Relaxed structures: amorphous SiO2/HfO2 with an oxide layer of 75% Yb and 25% P

Each slab has the added oxide between SiO2 below and HfO2 above. Learned potentials melted, quenched and relaxed it. DFT then relaxed only its middle, for up to 12 steps.

A slab (Hf24O110P2Si24Yb6), relaxed in r2SCAN:
166
Lattice="10.5 0 0 0 10.5 0 0 0 29" pbc="T T F"
O 3.696 0.195 5.007
O 1.957 2.213 5.045
O 0.95 10.071 5.094
O 6.264 9.827 5.208
O 7.103 7.134 5.381
O 8.821 9.131 5.391
Si 2.177 0.62 5.468
O 6.562 4.452 5.475
O 9.173 5.46 5.471
O 1.336 4.87 5.561
O 0.394 7.495 5.722
O 3.919 3.954 5.82
Si 7.304 8.705 5.836
Si 5.102 0.3 5.864
Si 2.313 3.588 5.911
Si 7.601 5.665 5.918
Si 10.387 9.056 5.878
O 5.554 1.892 5.984
Si 0.138 5.901 6.072
Si 5.445 3.518 6.278
O 2.238 0.575 7.076
O 4.855 10.169 7.348
O 6.982 8.707 7.449
O 10.259 9.547 7.421
O 2.057 3.175 7.459
O 7.612 5.646 7.54
O 0.058 5.784 7.687
O 5.776 3.847 7.868
Si 1.889 1.726 8.143
Si 5.565 8.991 8.214
O 4.657 7.613 8.253
O 2.377 6.355 8.363
O 0.335 1.472 8.54
Si 6.919 4.729 8.672
Si 10.296 10.442 8.75
Si 0.976 5.793 8.984
O 8.061 3.738 9.182
Si 3.544 7.015 9.226
O 8.9 0.194 9.448
O 2.763 1.566 9.503
O 5.857 9.348 9.716
O 0.838 9.659 9.734
O 0.912 4.496 9.875
O 6.433 5.603 9.978
Yb 8.757 2.137 10.187
O 0.602 6.978 10.164
O 2.96 8.243 10.207
O 3.969 5.896 10.309
Si 1.334 8.388 10.545
Si 3.147 1.44 11.047
O 4.626 0.756 11.214
O 7.004 1.999 11.243
Si 5.346 5.759 11.163
Yb 5.19 9.007 11.552
O 3.204 2.894 11.772
O 10.07 2.868 11.824
Yb 0.154 4.991 11.78
O 2.176 0.496 11.944
Si 5.981 1.222 12.119
O 5.268 4.477 12.135
O 5.396 7.006 12.208
O 1.194 8.631 12.159
O 9.004 6.071 12.397
Si 4.36 3.362 12.801
O 6.374 10.292 12.79
Si 2.176 9.695 12.917
O 3.639 9.072 13.108
O 8.771 1.009 13.252
O 5.279 2.135 13.278
Si 9.719 2.266 13.274
O 1.305 5.408 13.457
Si 8.407 6.565 13.772
O 7.666 7.967 13.777
O 0.593 1.811 14.097
O 9.28 3.58 14.141
O 3.618 3.872 14.156
Yb 7.894 9.938 14.305
O 1.619 10.106 14.403
O 7.387 5.423 14.457
Yb 4.407 7.532 14.48
O 9.59 6.523 15.013
P 0.768 0.678 15.136
Si 8.107 4.128 15.098
O 2.434 7.43 15.119
Hf 1.108 6.112 15.19
O 7.099 2.894 15.362
O 9.969 10.499 15.539
P 3.794 4.372 15.593
O 4.569 5.642 15.619
O 5.226 8.587 16.026
O 7.163 0.371 16.12
O 2.277 4.525 16.076
O 1.551 1.284 16.282
O 4.288 3.271 16.519
O 8.62 8.399 16.501
Si 7.356 1.887 16.593
O 8.73 4.519 16.563
Hf 8.882 6.547 17.091
O 8.882 1.727 17.236
O 0.343 6.822 17.447
Hf 2.198 2.878 17.515
Hf 8.82 10.053 17.479
O 6.741 2.6 17.93
O 6.801 6.781 17.89
Hf 5.398 8.273 17.875
O 3.54 1.542 18.242
O 0.442 3.178 18.21
O 3.421 7.611 18.221
O 0.185 9.739 18.213
O 7.043 9.403 18.269
Hf 9.062 3.322 18.575
Hf 1.52 8.1 18.627
Hf 4.965 3.088 18.744
O 3.174 4.149 18.753
O 8.693 5.257 18.977
O 5.592 4.72 19.637
O 5.08 9.753 19.615
O 8.783 10.396 19.674
Yb 3.62 5.981 19.788
Hf 7.067 6.094 19.811
Hf 3.551 0.471 19.932
Hf 0.241 0.568 19.915
O 1.929 9.763 19.871
O 9.19 2.276 20.206
O 1.758 7.071 20.238
Hf 7.133 9.532 20.236
O 1.766 1.794 20.319
O 5.045 1.963 20.346
O 5.409 7.284 20.265
O 8.239 7.74 20.278
O 7.016 5.949 21.949
O 0.01 0.699 21.953
O 3.507 0.699 21.952
O 7.011 0.7 21.952
O 0.011 5.948 21.951
O 3.514 5.95 21.952
O 7.017 3.228 22.149
O 0.014 8.477 22.146
O 3.514 8.478 22.146
O 7.013 8.477 22.144
O 0.014 3.227 22.15
O 3.515 3.227 22.152
Hf 1.763 2.115 22.438
Hf 5.266 2.117 22.437
Hf 8.764 2.115 22.438
Hf 1.764 7.366 22.434
Hf 5.263 7.366 22.432
Hf 8.764 7.365 22.431
Hf 0.014 4.701 23.538
Hf 3.515 4.701 23.539
Hf 7.017 4.704 23.537
Hf 7.012 9.95 23.536
Hf 0.012 9.951 23.537
Hf 3.513 9.953 23.537
O 1.761 0.747 23.911
O 5.261 0.748 23.908
O 8.762 0.748 23.913
O 1.765 5.996 23.907
O 5.266 5.997 23.906
O 8.764 6 23.909
O 1.763 3.555 23.966
O 5.268 3.557 23.963
O 8.765 3.558 23.963
O 1.763 8.806 23.959
O 5.264 8.806 23.96
O 8.761 8.807 23.956

A slab (Hf24O110P2Si24Yb6), relaxed in r2SCAN:
166
Lattice="10.5 0 0 0 10.5 0 0 0 30" pbc="T T F"
O 6.327 1.685 5.549
O 8.274 3.358 5.468
O 5.627 4.313 5.783
O 10.084 5.055 5.877
O 4.597 10.316 5.909
O 1.891 0.118 6.008
Si 6.782 3.162 6.04
O 0.167 2.249 6.182
Si 9.652 3.538 6.324
O 1.067 7.062 6.33
O 9.02 7.674 6.349
O 9.786 10.264 6.309
O 7.184 9.766 6.411
Si 5.993 0.391 6.477
O 3.271 8.268 6.549
O 3.303 5.57 6.624
Si 3.222 9.884 6.629
Si 0.534 0.724 6.711
Si 10.114 6.482 6.687
Si 8.67 9.215 6.84
Si 4.653 4.762 7.049
Si 2.508 6.942 7.041
O 6.888 3.154 7.668
O 4.352 3.371 7.885
O 9.363 3.619 7.907
O 5.704 0.952 8.001
O 5.41 5.811 8.015
O 3.261 10.345 8.181
O 0.81 0.624 8.341
O 9.987 6.098 8.279
Si 5.638 2.513 8.474
O 8.748 9.251 8.461
O 2.224 7.022 8.634
Si 9.175 4.836 8.946
O 6.569 7.898 8.959
Si 2.168 0.381 9.231
O 7.698 5.417 9.21
Si 6.348 6.304 9.214
O 2.789 1.897 9.631
Si 7.743 8.84 9.639
O 5.342 2.461 10.073
Si 1.97 6.739 10.177
O 6.924 10.051 10.28
O 9.588 4.266 10.399
O 1.337 5.303 10.512
O 5.686 5.939 10.636
O 0.894 7.885 10.569
Si 3.811 2.581 10.699
O 1.788 10.387 10.729
O 8.739 8.239 10.806
O 3.326 6.808 11.028
O 3.746 4.135 11.132
Si 0.094 4.913 11.487
Si 4.359 5.624 11.516
Si 10.108 7.805 11.525
Si 6.881 10.365 11.866
O 3.245 1.741 12.09
O 9.95 6.306 12.076
Si 2.015 0.633 12.163
O 8.293 0.48 12.296
O 5.582 0.686 12.255
O 0.49 4.009 12.716
O 6.733 8.911 12.694
O 0.11 8.767 12.819
O 0.744 1.159 13.01
O 4.604 5.77 13.075
O 2.606 9.924 13.145
Si 1.541 8.788 13.747
Yb 9.473 0.062 13.825
Yb 4.608 0.896 13.996
O 2.279 7.452 14.119
Si 6.625 8.817 14.3
Yb 0.649 2.968 14.402
O 6.523 1.586 14.741
Yb 4.339 7.009 14.69
O 9.07 2.007 14.819
O 5.145 9.398 14.774
O 2.811 2.344 14.899
O 6.565 7.343 14.964
O 7.993 9.441 14.979
O 0.877 9.421 15.111
P 7.671 2.163 15.546
O 7.395 3.672 15.773
O 0.433 4.216 16.052
O 4.487 5.571 16.23
O 9.936 6.734 16.203
O 3.93 0.715 16.282
P 3.241 2.131 16.375
Yb 8.22 7.814 16.474
O 3.302 7.829 16.737
Hf 1.126 8.293 16.785
O 7.821 1.466 16.891
O 4.247 3.124 16.862
Hf 6.042 4.567 16.991
Si 0.004 5.4 17.015
O 1.979 1.971 17.219
O 7.198 6.146 17.371
O 1.31 6.337 17.498
O 10.124 9.293 17.508
Hf 4.09 9.594 17.5
Hf 3.276 5.928 17.863
O 2.191 9.418 18.22
O 9.713 4.765 18.336
O 5.604 8.649 18.438
O 6.306 3.335 18.542
O 8.393 8.073 18.642
O 2.232 4.279 18.718
O 5.178 5.594 18.831
Yb 7.971 2.064 18.928
O 9.966 1.246 18.982
Hf 1.101 2.455 19.01
O 4.289 0.2 19.149
Hf 6.751 7.108 19.16
Hf 9.414 9.703 19.339
O 7.517 0.181 19.646
O 3.005 6.67 19.657
O 2.058 1.279 20.101
Hf 2.346 9.868 20.239
Hf 5.797 4.25 20.289
O 7.425 5.665 20.343
Hf 5.738 9.839 20.3
Hf 9.364 5.01 20.374
Hf 2.077 5.204 20.503
O 0.451 9.152 20.488
O 0.326 6.196 20.612
O 0.406 3.562 20.658
O 7.54 3.193 20.792
O 3.938 3.785 20.83
O 6.996 8.358 20.782
O 3.983 8.861 20.877
O 2.185 4.65 22.434
O 5.687 4.654 22.436
O 9.178 4.654 22.437
O 2.185 9.899 22.43
O 5.686 9.902 22.431
O 9.177 9.903 22.431
O 2.189 2.123 22.625
O 5.69 2.126 22.631
O 9.188 2.127 22.629
O 2.188 7.372 22.627
O 5.688 7.375 22.631
O 9.187 7.375 22.629
Hf 0.439 3.239 22.917
Hf 3.939 3.239 22.917
Hf 7.438 3.243 22.92
Hf 0.438 8.487 22.913
Hf 3.94 8.488 22.914
Hf 7.437 8.492 22.917
Hf 2.188 0.651 24.013
Hf 5.689 0.652 24.017
Hf 9.187 0.653 24.015
Hf 2.188 5.902 24.017
Hf 5.689 5.903 24.021
Hf 9.187 5.904 24.02
O 0.44 1.799 24.442
O 3.938 1.798 24.443
O 7.439 1.8 24.443
O 0.437 4.608 24.388
O 3.938 4.608 24.39
O 7.436 4.61 24.398
O 0.439 7.05 24.443
O 3.937 7.05 24.444
O 7.439 7.051 24.445
O 0.436 9.857 24.383
O 3.937 9.857 24.385
O 7.436 9.859 24.393

A slab (Hf24O110P2Si24Yb6), relaxed in r2SCAN:
166
Lattice="10.5 0 0 0 10.5 0 0 0 30" pbc="T T F"
O 10.432 10.447 5.359
O 2.629 0.649 5.46
O 0.204 5.222 5.457
O 7.85 9.579 5.482
O 0.784 2.546 5.637
O 2.8 4.302 5.576
O 8.093 5.905 5.648
O 5.471 4.987 5.688
O 6.049 7.687 5.841
O 9.876 7.841 5.81
Si 1.084 0.961 5.94
O 5.212 10.276 5.856
Si 1.238 4.073 6.038
Si 9.383 9.387 6.052
O 4.524 2.376 6.172
Si 6.55 6.152 6.155
Si 9.622 6.257 6.157
Si 6.425 9.243 6.24
Si 4.026 0.804 6.328
Si 4.257 4.004 6.272
O 1.032 0.646 7.528
O 1.184 4.244 7.65
O 6.723 6.075 7.749
O 9.28 9.691 7.657
O 4.113 4.438 7.829
O 9.85 6.064 7.776
O 6.734 9.429 7.842
O 3.598 0.367 7.862
Si 8.024 10.09 8.605
Si 2.177 0.593 8.65
O 7.815 1.216 8.696
Si 0.467 5.274 8.67
O 5.628 2.714 8.975
Si 4.715 4.035 9.247
Si 6.347 6.401 9.242
O 1.512 6.328 9.39
O 5.171 7.515 9.468
O 2.412 1.844 9.627
Si 6.896 2.049 9.723
O 1.74 9.914 9.684
O 10.386 4.382 9.911
O 5.717 5.082 9.926
O 7.684 6.75 10.053
O 8.201 9.565 10.112
O 3.426 4.054 10.222
O 7.758 3.203 10.458
O 6.215 1.089 10.843
Si 2.828 2.723 10.912
Si 1.841 6.64 10.953
Si 4.732 7.7 11.023
Si 1.325 9.683 11.241
O 4.35 9.238 11.276
O 3.446 6.7 11.405
Si 0.295 4.14 11.484
O 1.356 8.079 11.463
O 10.302 10.075 11.577
O 1.459 3.027 11.704
Si 7.529 6.827 11.68
Si 8.764 9.517 11.652
O 4.077 2.272 11.845
O 1.041 5.565 11.882
Si 7.855 3.732 11.996
O 5.997 7.334 11.969
O 8.656 7.915 12.106
Si 5.557 1.679 12.197
O 7.588 5.307 12.219
O 9.481 3.645 12.319
O 2.37 10.441 12.265
Si 3.843 9.838 12.72
O 7.963 10.38 12.72
O 6.683 2.778 12.764
O 5.066 0.439 13.198
O 3.716 8.685 13.795
Yb 3.236 6.645 14.102
O 4.857 5.485 14.371
O 1.9 4.859 14.458
O 7.183 7.907 14.648
Yb 7.304 10.02 14.664
O 1.304 2.404 14.944
O 8.433 5.644 14.882
P 2.058 3.641 15.356
P 7.697 6.79 15.512
O 3.567 3.36 15.679
O 9.007 10.316 15.777
Hf 4.882 5.14 16.229
O 3.418 6.635 16.221
Yb 10.209 1.577 16.286
O 6.29 0.389 16.361
O 9.103 3.422 16.538
Yb 10.054 5.367 16.506
O 6.548 6.348 16.507
O 6.149 3.559 16.594
O 8.712 7.293 16.573
O 1.058 10.35 16.609
O 1.438 4.078 16.73
Yb 4.91 1.896 16.804
O 0.733 7.254 16.981
Yb 9.958 8.996 17.195
Hf 2.391 6.829 17.946
O 8.626 1.403 18.001
Hf 7.695 3.412 18.01
O 3.614 4.969 18.135
O 3.294 1.751 18.212
O 8.77 5.288 18.211
Hf 1.946 0.094 18.327
Hf 7.066 0.091 18.273
O 2.871 8.748 18.304
O 7.864 8.794 18.322
O 0.728 1.971 18.383
Hf 7.375 6.828 18.573
O 6.1 2.018 18.727
Hf 2.102 3.519 18.75
O 0.904 5.355 18.802
O 5.147 10.214 18.822
O 6.402 4.869 18.955
O 5.44 7.194 19.047
O 0.113 10.077 19.094
Hf 9.758 1.293 19.799
O 8.958 3.246 19.84
Hf 4.708 5.338 19.932
O 3.126 6.868 20.041
Hf 4.374 8.726 19.994
Hf 4.605 1.386 20.129
Hf 9.799 5.059 20.056
O 2.819 0.066 20.201
O 7.98 0.351 20.223
O 3.814 3.407 20.193
O 8.408 6.667 20.303
O 1.18 3.493 20.497
O 5.101 10.278 21.28
O 5.903 8.132 21.458
O 0.53 5.628 21.631
O 0.502 1.327 21.666
O 5.872 5.384 21.659
O 3.23 8.729 21.811
O 6.042 1.763 21.869
O 3.308 5.267 21.871
O 0.834 8.665 21.853
O 3.247 1.611 21.957
Hf 2.407 3.474 22.098
Hf 2.201 6.929 22.117
Hf 7.234 10.424 22.104
O 8.502 4.967 22.16
Hf 2.119 10.425 22.181
Hf 7.443 6.794 22.288
O 8.478 8.819 22.331
O 8.553 1.335 22.756
Hf 7.354 3.272 23.247
Hf 4.717 8.702 23.226
Hf 10.081 5.153 23.345
Hf 4.837 5.403 23.38
Hf 10.139 8.494 23.382
Hf 4.769 1.516 23.478
Hf 10.314 1.815 23.477
O 3.993 3.479 23.549
O 1.078 3.478 23.624
O 0.887 6.905 23.686
O 3.574 7.02 23.715
O 6.066 7.231 23.662
O 6.012 10.238 23.674
O 8.947 6.845 23.805
O 0.486 10.39 23.83
O 3.463 10.362 23.787
O 9.165 3.425 24.186
O 6.525 4.758 24.166
O 6.295 2.206 24.486

A slab (Hf24O110P2Si24Yb6), relaxed in r2SCAN:
166
Lattice="10.5 0 0 0 10.5 0 0 0 29" pbc="T T F"
O 8.019 7.15 5.068
O 6.321 9.27 5.174
O 5.318 6.712 5.32
O 8.17 0.663 5.524
O 4.869 4.063 5.461
Si 6.573 7.713 5.646
O 5.598 1.404 5.696
O 0.346 6.641 5.716
O 3.066 2.214 5.874
Si 6.651 0.181 5.96
O 2.818 5.676 5.967
O 0.367 1.914 6.112
Si 4.449 5.534 6.061
Si 9.285 6.987 6.107
Si 4.62 2.615 6.193
O 8.524 3.012 6.293
Si 9.27 1.555 6.389
O 1.88 10.378 6.439
Si 1.857 1.486 6.671
Si 1.638 6.504 6.717
O 9.398 8.479 6.759
O 8.886 5.684 6.989
O 2.342 7.92 7.037
O 6.735 7.722 7.266
Si 8.494 4.187 7.405
O 6.513 10.289 7.559
O 9.37 0.597 7.712
O 4.791 5.529 7.656
Si 1.972 9.331 7.672
O 4.869 2.918 7.795
Si 9.541 9.507 8.015
O 7.057 4.287 8.106
O 1.124 5.967 8.184
O 2.27 1.735 8.259
O 9.59 3.572 8.433
Si 6.81 8.898 8.376
Si 5.484 4.293 8.45
O 0.569 9.319 8.508
O 3.149 9.835 8.664
O 8.332 9.042 8.991
Si 2.938 0.804 9.461
O 5.853 8.666 9.617
Si 1.092 5.469 9.723
Si 9.347 3.847 10.05
O 1.762 3.978 9.974
O 5.352 4.256 10.042
O 10.064 5.299 10.263
O 4.292 0.901 10.408
O 6.902 6.317 10.464
O 1.853 1.292 10.619
O 1.795 6.591 10.643
O 4.368 6.852 10.618
O 7.881 3.883 10.685
Si 5.825 7.492 10.702
O 10.12 2.653 10.809
Si 1.22 2.747 10.944
Si 6.575 4.788 11
Si 3.099 6.657 11.578
Si 4.313 1.086 12.052
O 6.115 8.199 12.148
O 3.29 5.248 12.343
O 3.974 2.644 12.359
O 1.505 3.246 12.484
O 6.15 4.783 12.517
O 3.141 7.907 12.57
O 3.249 0.046 12.73
O 5.735 0.866 12.816
Si 2.976 3.77 12.931
O 7.939 6.928 13.29
Si 2.605 9.21 13.387
P 6.705 7.798 13.526
O 1.035 8.998 13.593
O 7.097 9.06 14.244
Si 6.323 1.268 14.298
O 0.595 6.364 14.341
Yb 5.488 4.832 14.436
O 5.57 7.154 14.354
O 7.937 1.126 14.527
O 3.185 4.027 14.519
O 6.107 2.829 14.695
Hf 9.069 6.013 14.714
O 3.047 9.047 14.978
O 9.911 4.261 15.259
O 7.407 5.087 15.306
Hf 1.09 8.042 15.389
O 5.742 0.386 15.54
Yb 1.456 4.807 15.572
Yb 8.196 3.052 15.67
O 0.041 9.947 15.823
Yb 5.018 8.976 15.919
Yb 8.217 9.932 15.897
O 1.535 1.699 16.101
O 2.425 6.658 16.141
O 9.533 7.379 16.096
P 0.356 0.799 16.532
O 9.532 1.52 16.57
O 6.839 8.177 16.829
O 7.409 3.051 17.64
O 7.549 0.197 17.787
O 4.496 2.805 17.828
O 0.864 5.304 17.761
O 0.995 8.036 17.808
O 4.333 8.044 17.815
O 4.502 0.142 17.881
O 0.871 0.35 17.939
O 4.478 5.563 17.899
Yb 2.821 1.498 17.986
O 7.951 5.814 18.066
Hf 9.773 6.736 18.106
Hf 2.704 6.83 18.195
Hf 6.141 6.875 18.204
Hf 6.084 1.625 18.252
O 9.363 8.396 19.067
O 2.445 3.129 19.272
O 9.602 3.247 19.358
Hf 4.373 4.179 19.38
Hf 7.816 4.155 19.361
Hf 0.849 9.497 19.45
Hf 0.776 4.206 19.525
O 6.244 8.354 19.548
Hf 4.375 9.415 19.467
Hf 7.904 9.72 19.484
O 2.63 8.309 19.652
O 2.626 0.291 19.845
O 6.119 3.027 19.771
O 6.109 0.388 19.934
O 2.658 5.593 19.858
O 6.113 5.564 19.887
O 9.852 5.783 19.912
O 9.657 0.192 19.983
O 0.887 9.69 21.546
O 4.397 9.691 21.547
O 7.891 9.693 21.546
O 0.892 4.439 21.551
O 4.387 4.441 21.554
O 7.896 4.443 21.553
O 0.896 1.719 21.734
O 4.39 1.719 21.739
O 7.893 1.718 21.74
O 0.893 6.965 21.744
O 4.392 6.967 21.742
O 7.89 6.968 21.742
Hf 2.642 0.601 22.025
Hf 6.141 0.602 22.028
Hf 9.643 0.6 22.026
Hf 2.642 5.848 22.036
Hf 9.641 5.849 22.036
Hf 6.141 5.851 22.033
Hf 0.894 3.183 23.132
Hf 4.391 3.184 23.135
Hf 7.895 3.184 23.133
Hf 0.892 8.434 23.131
Hf 4.393 8.436 23.13
Hf 7.892 8.439 23.131
O 2.637 4.475 23.51
O 6.142 4.478 23.504
O 9.646 4.477 23.511
O 2.639 9.725 23.493
O 6.144 9.731 23.502
O 9.641 9.729 23.501
O 2.641 2.031 23.56
O 6.141 2.037 23.556
O 9.645 2.034 23.553
O 2.644 7.285 23.562
O 6.14 7.288 23.56
O 9.64 7.287 23.559

A slab (Hf24O110P2Si24Yb6), relaxed in r2SCAN:
166
Lattice="10.5 0 0 0 10.5 0 0 0 30" pbc="T T F"
O 5.676 0.878 5.413
O 5.989 3.707 5.545
O 4.788 8.552 5.629
O 7.83 5.786 5.821
O 5.156 6.067 6.176
Si 5.198 10.013 6.232
Si 5.959 2.256 6.295
Si 6.423 5.077 6.322
O -0.001 6.681 6.268
O 2.629 6.923 6.308
Si 4.192 7.309 6.535
O 2.158 2.069 6.69
O 1.403 4.589 6.685
Si 8.938 6.659 6.676
O 8.448 8.192 6.669
O 8.978 0.225 6.904
O 7.445 2.252 6.919
O 3.774 10.405 6.902
Si 1.363 6.176 7.008
O 10.113 2.678 7.211
O 6.44 9.789 7.253
O 4.737 2.256 7.396
Si 1.163 3.161 7.371
Si 3.377 1.341 7.485
Si 8.837 1.728 7.516
Si 8.029 9.513 7.461
O 6.666 4.734 7.916
O 4.245 7.67 8.133
O 8.926 6.031 8.186
O 1.363 6.406 8.636
O 6.693 7.176 8.757
O 1.645 3.34 8.927
Si 7.486 5.762 8.87
O 2.813 1.052 8.983
O 8.643 1.626 9.124
O 8.263 9.516 9.072
Si 5.213 7.354 9.373
Si 2.819 2.562 9.844
O 4.379 2.922 9.973
O 10.243 7.928 10.013
Si 1.051 6.952 10.12
Yb 6.405 2.265 10.236
O 4.616 6.025 10.181
O 7.532 5.021 10.29
O 4.869 8.553 10.415
Si 9.217 9.139 10.391
O 2.183 8.074 10.586
Si 9.294 1.618 10.684
O 9.914 0.087 10.772
O 10.204 2.953 10.764
O 0.946 5.523 10.944
O 5.618 0.595 11.181
O 2.156 2.943 11.277
Si 3.521 8.559 11.369
O 7.985 1.827 11.532
Si 0.84 3.909 11.501
O 8.403 8.491 11.65
Si 4.453 6.015 11.834
Si 7.127 5.18 11.864
O 6.338 3.718 12.07
O 3.587 10.041 12.107
O 6 6.243 12.251
O 3.682 7.301 12.402
P 4.848 0.456 12.469
O 3.969 4.633 12.547
O 8.374 5.84 12.612
O 4.332 1.941 12.776
Si 4.962 3.43 13.003
O 0.538 4.058 13.047
Si 8.552 7.625 13.052
O 10.004 7.347 13.642
O 5.565 10.495 13.689
O 7.407 7.995 14.072
Yb 9.889 5.293 14.191
O 5.511 3.521 14.51
O 3.814 8.81 14.817
O 8.109 4.313 15.075
O 1.78 10.33 15.098
Yb 5.926 8.861 15.277
Si 6.555 4.262 15.533
P 2.739 9.333 15.739
O 6.007 5.725 15.901
O 10.189 2.341 16.249
O 10.377 5.115 16.226
Yb 1.54 1.448 16.51
O 2.004 8.226 16.47
O 3.475 5.65 16.716
O 3.357 2.574 16.781
O 6.691 3.305 16.839
O 6.541 10.187 16.823
O 3.439 10.201 16.902
Yb 5.189 1.454 17.016
Hf 9.074 3.697 16.963
Yb 1.468 6.229 17.015
Si 4.918 6.228 17.051
O 5.155 7.827 17.105
O 1.562 2.073 18.507
O 8.384 5.108 18.526
O 5.334 5.525 18.519
O 8.329 2.59 18.605
O 0.447 7.175 18.576
Hf 3.017 3.408 18.659
O 1.716 4.901 18.686
O 5.019 0.223 18.773
O 5.067 2.799 18.782
Hf 6.834 9.435 18.791
O 8.691 10.373 18.799
O 1.468 9.892 18.916
Hf 3.464 9.256 18.959
Hf 6.818 3.88 19.102
O 8.171 7.922 19.191
Hf 10.12 8.908 19.329
O 3.026 7.414 19.623
O 5.358 8.288 19.727
Hf 1.37 6.209 20.232
Hf 8.711 6.25 20.234
Hf 1.41 1.099 20.282
Hf 8.621 1.354 20.26
Hf 4.822 6.462 20.297
Hf 5.057 1.408 20.414
O 3.186 2.314 20.398
O 10.329 2.24 20.511
O 6.806 2.537 20.622
O 6.781 10.449 20.633
O 3.305 5.151 20.742
O 6.762 5.348 20.663
O 3.359 10.263 20.708
O 10.255 5.064 20.754
O 10.255 7.604 20.821
O 10.259 10.282 20.816
O 1.523 1.006 22.397
O 5.023 1.01 22.397
O 8.516 1.011 22.398
O 1.525 6.256 22.396
O 5.022 6.259 22.395
O 8.516 6.26 22.396
O 1.528 3.73 22.588
O 5.028 3.733 22.593
O 8.528 3.735 22.594
O 1.529 8.981 22.589
O 5.029 8.983 22.594
O 8.527 8.985 22.594
Hf 3.278 4.848 22.88
Hf 10.278 4.847 22.88
Hf 6.777 4.85 22.883
Hf 3.279 10.097 22.882
Hf 6.777 10.1 22.885
Hf 10.279 10.097 22.881
Hf 1.528 2.261 23.98
Hf 5.028 2.262 23.983
Hf 8.527 2.264 23.983
Hf 1.528 7.51 23.979
Hf 5.028 7.511 23.982
Hf 8.527 7.513 23.982
O 10.275 6.218 24.348
O 3.278 0.968 24.353
O 6.773 0.971 24.357
O 10.275 0.968 24.35
O 3.276 3.409 24.407
O 6.779 3.412 24.409
O 10.28 3.409 24.407
O 3.278 6.217 24.352
O 6.773 6.22 24.355
O 3.277 8.659 24.407
O 6.779 8.662 24.409
O 10.28 8.658 24.406
